Relaxed surfaces of Ca2SbN3 (C2/m)

Miller indices refer to the conventional cell with roughly a = 5.7 Å, b = 9.9 Å, c = 5.9 Å, beta = 108.9°. A slab's termination, or an adsorbate's site, needn't be the most stable one. Unless it was free, the lattice is the bulk crystal's, which may come from another functional.

A (10-1) slab (20 Ca, 30 N and 10 Sb atoms), relaxed in r2SCAN+rVV10:
60
Lattice="6.7347 0 0 0 9.9581 0 0 0 24.8616" pbc="T T F"
Ca 3.394 0 7.54
Ca 6.715 3.366 7.531
Ca 6.715 6.592 7.531
Ca 0.046 0 7.572
N 1.801 1.848 7.6
N 4.686 4.979 7.573
N 1.801 8.11 7.6
N 1.853 4.979 7.731
N 4.95 1.844 7.903
Sb 3.279 3.313 7.889
Sb 3.279 6.645 7.889
N 4.95 8.114 7.903
N 6.468 0 9.943
Ca 1.629 1.603 10.044
N 3.39 3.205 9.966
N 3.39 6.753 9.966
Ca 1.629 8.355 10.044
N 3.572 0 10.06
Sb 5.02 1.653 10.054
Ca 1.548 4.979 10.081
Ca 5.013 4.979 10.056
Sb 5.02 8.305 10.054
N 6.581 3.162 10.231
N 6.581 6.796 10.231
N 5.036 1.795 12.244
N 5.036 8.163 12.244
Ca 3.257 0 12.431
Ca 6.624 0 12.431
Sb 6.624 3.309 12.431
Ca 3.257 3.372 12.431
N 1.328 4.979 12.408
Ca 3.257 6.586 12.431
Sb 6.624 6.649 12.431
N 5.185 4.979 12.453
N 1.477 1.795 12.618
N 1.477 8.163 12.618
N 6.666 3.162 14.631
N 6.666 6.796 14.631
N 2.941 0 14.801
Ca 4.884 1.603 14.817
Sb 1.493 1.653 14.807
Ca 1.5 4.979 14.806
Ca 4.966 4.979 14.781
Sb 1.493 8.305 14.807
Ca 4.884 8.355 14.817
N 0.045 0 14.919
N 3.123 3.205 14.895
N 3.123 6.753 14.895
N 1.564 1.844 16.959
Sb 3.234 3.313 16.973
Sb 3.234 6.645 16.973
N 1.564 8.114 16.959
N 4.66 4.979 17.13
Ca 3.119 0 17.321
Ca 6.467 0 17.29
N 4.713 1.848 17.262
Ca 6.533 3.366 17.331
N 1.828 4.979 17.289
Ca 6.533 6.592 17.331
N 4.713 8.11 17.262

A (131) slab (20 Ca, 30 N and 10 Sb atoms), relaxed in r2SCAN+rVV10:
60
Lattice="7.5166 0 0 3.148 8.959 0 0 0 24.8106" pbc="T T F"
Ca 5.216 0.713 7.53
Ca 8.218 2.198 7.535
Ca 6.814 5.21 7.516
N 5.825 3.064 7.588
N 1.838 4.6 7.566
Ca 5.377 8.157 7.573
N 3.077 8.697 7.594
N 4.391 5.852 7.733
N 2.986 1.688 7.871
Sb 3.838 3.737 7.875
Sb 2.386 6.728 7.872
N 7.784 7.33 7.893
Ca 7.501 0.009 10.031
N 5.043 0.634 10.047
Sb 3.014 1.469 10.026
Ca 6.112 2.965 9.992
N 3.797 3.582 9.952
Ca 9.065 4.462 10.036
N 9.761 6.77 9.96
Sb 7.617 7.469 10.049
N 5.602 8.312 9.953
Ca 4.619 6.001 10.107
N 0.942 2.149 10.162
N 6.881 5.42 10.211
N 2.906 1.595 12.216
N 7.662 7.319 12.239
Ca 5.283 0.789 12.42
Sb 0.817 2.268 12.407
N 6.325 3.128 12.362
Ca 3.862 3.759 12.405
N 8.915 4.389 12.448
Sb 6.907 5.25 12.404
Ca 2.441 6.729 12.391
Ca 5.436 8.238 12.405
N 7.578 0.199 12.572
N 4.817 5.923 12.594
N 0.843 2.098 14.6
N 6.781 5.368 14.648
Ca 3.104 1.516 14.703
Sb 0.107 0.049 14.761
Ca 6.175 3.056 14.774
Ca 1.612 4.552 14.819
Sb 4.709 6.048 14.785
N 2.68 6.884 14.764
Ca 7.739 7.508 14.78
N 5.479 0.748 14.851
N 3.926 3.935 14.858
N 5.27 8.165 14.858
N 7.456 0.188 16.918
Sb 5.338 0.79 16.938
Sb 3.885 3.781 16.936
N 4.737 5.83 16.939
N 3.332 1.666 17.077
N 5.885 2.917 17.244
N 1.898 4.454 17.222
N 7.794 7.78 17.216
Ca 5.495 8.32 17.238
Ca 0.909 2.308 17.294
Ca 7.022 5.319 17.276
Ca 2.507 6.805 17.28

A (021) slab (12 Ca, 18 N and 6 Sb atoms), relaxed in r2SCAN+rVV10 with the first 14 atoms held:
36
Lattice="5.7564 0 0 0.9318 7.4586 0 0 0 25.8357" pbc="T T F"
Sb 1.905 4.279 10.911
N 0.859 2.37 11.217
Ca 0 0 11.524
N 5.829 5.088 11.832
Sb 4.783 3.18 12.137
N 3.995 1.165 12.569
Ca 3.81 6.384 12.723
N 2.951 4.182 12.842
Ca 1.905 2.067 13.378
N 1.791 7.411 13.914
Ca 0.932 5.21 14.033
N 5.572 2.97 14.187
Sb 4.783 0.955 14.619
N 4.669 6.505 14.924
Ca 2.702 3.072 7.73
N 1.803 5.095 7.826
N 1.781 1.125 8.128
Sb 1.81 6.929 8.64
N 1.061 4.303 8.799
Ca 5.689 2.299 9.087
N 4.872 0.066 9.349
Ca 4.757 5.426 9.516
N 3.721 3.317 10.132
Ca 2.931 1.084 10.273
N 2.74 6.341 10.476
Ca 3.787 4.127 15.209
N 2.909 1.788 15.605
Sb 2.821 7.365 15.825
N 1.999 5.277 16.247
N 5.786 0.851 16.506
Ca 0.862 3.046 16.481
Ca 5.756 6.183 17.153
N 4.651 4.039 17.451
Ca 3.936 1.736 17.748
N 3.639 7.102 17.782
Sb 3.037 5.143 18.104
